Relaxed crystal structures

OsP4 (C2/m), relaxed in r2SCAN:
{"group": "C2/m", "cell": {"a": 7.409, "b": 3.182, "c": 7.865, "beta": 98.12}, "sites": [["Os", "2a", 0, 0, 0], ["P", "4i", 0.1662, 0, 0.3071], ["P", "4i", 0.2528, 0, 0.8471]]}

RhPS (Pca21), relaxed in r2SCAN:
{"group": "Pca2_1", "cell": {"a": 5.661, "b": 5.699, "c": 5.64}, "sites": [["Rh", "4a", 1.009, 0.2408, 0], ["P", "4a", 0.6094, 0.8658, 0.613], ["S", "4a", 0.3904, 0.6431, 0.3957]]}

PdPS (P21/c), relaxed in r2SCAN:
{"group": "P2_1/c", "cell": {"a": 5.743, "b": 5.683, "c": 7.4, "beta": 118.36}, "sites": [["Pd", "4e", 0.2416, 0.4085, 0.2461], ["P", "4e", 0.0798, 0.0281, 0.1722], ["S", "4e", 0.4053, 0.797, 0.3179]]}

PtPS (P21/c), relaxed in r2SCAN:
{"group": "P2_1/c", "cell": {"a": 5.705, "b": 5.643, "c": 7.447, "beta": 116.96}, "sites": [["Pt", "4e", 0.2389, 0.4111, 0.2432], ["P", "4e", 0.0778, 0.033, 0.1707], ["S", "4e", 0.4041, 0.8003, 0.3181]]}

Pd2P3S (P-1), relaxed in r2SCAN:
{"group": "P-1", "cell": {"a": 5.806, "b": 5.773, "c": 6.592, "alpha": 72.08, "beta": 96.62, "gamma": 90.3}, "sites": [["Pd", "2i", 0.1194, 0.3239, 0.2566], ["Pd", "2i", 0.6263, 0.8199, 0.2576], ["P", "2i", 0.9881, 0.9743, 0.1748], ["P", "2i", 0.7587, 0.422, 0.3253], ["P", "2i", 0.2544, 0.6783, 0.3239], ["S", "2i", 0.4985, 0.227, 0.197]]}

Ni2P3S (P-1), relaxed in r2SCAN:
{"group": "P-1", "cell": {"a": 5.52, "b": 5.477, "c": 6.303, "alpha": 74.37, "beta": 94.94, "gamma": 90.03}, "sites": [["Ni", "2i", 0.1196, 0.3116, 0.2611], ["Ni", "2i", 0.6189, 0.8141, 0.2458], ["P", "2i", 0.979, 0.9694, 0.1822], ["P", "2i", 0.7608, 0.4262, 0.3165], ["P", "2i", 0.2577, 0.664, 0.3203], ["S", "2i", 0.4833, 0.2033, 0.1977]]}

Pt2P3S (P-1), relaxed in r2SCAN:
{"group": "P-1", "cell": {"a": 5.76, "b": 5.731, "c": 6.712, "alpha": 72.17, "beta": 96.35, "gamma": 90.11}, "sites": [["Pt", "2i", 0.1205, 0.3274, 0.2558], ["Pt", "2i", 0.6297, 0.8214, 0.2615], ["P", "2i", 0.9894, 0.9793, 0.1737], ["P", "2i", 0.7619, 0.4243, 0.3279], ["P", "2i", 0.257, 0.6814, 0.3246], ["S", "2i", 0.5008, 0.2322, 0.1945]]}

Ni2P3S (P21), relaxed in r2SCAN:
{"group": "P2_1", "cell": {"a": 5.469, "b": 5.482, "c": 5.491, "beta": 90.79}, "sites": [["Ni", "2a", -0.0049, 0, 0.7489], ["Ni", "2a", 0.4995, 0.0046, 0.2444], ["P", "2a", 0.3842, 0.389, 0.1349], ["S", "2a", 0.6167, 0.6145, 0.3643], ["P", "2a", 0.1125, 0.6155, 0.6385], ["P", "2a", 0.8868, 0.3842, 0.8687]]}

Ni2P3S (Pm), relaxed in r2SCAN:
{"group": "Pm", "cell": {"a": 4.453, "b": 3.476, "c": 5.461, "beta": 89.07}, "sites": [["Ni", "1a", 0, 0, 0], ["Ni", "1b", 0.4891, 0.5, 0.4923], ["P", "1a", 0.2002, 0, 0.373], ["S", "1a", 0.8078, 0, 0.6168], ["P", "1b", 0.6955, 0.5, 0.1139], ["P", "1b", 0.3023, 0.5, 0.879]]}
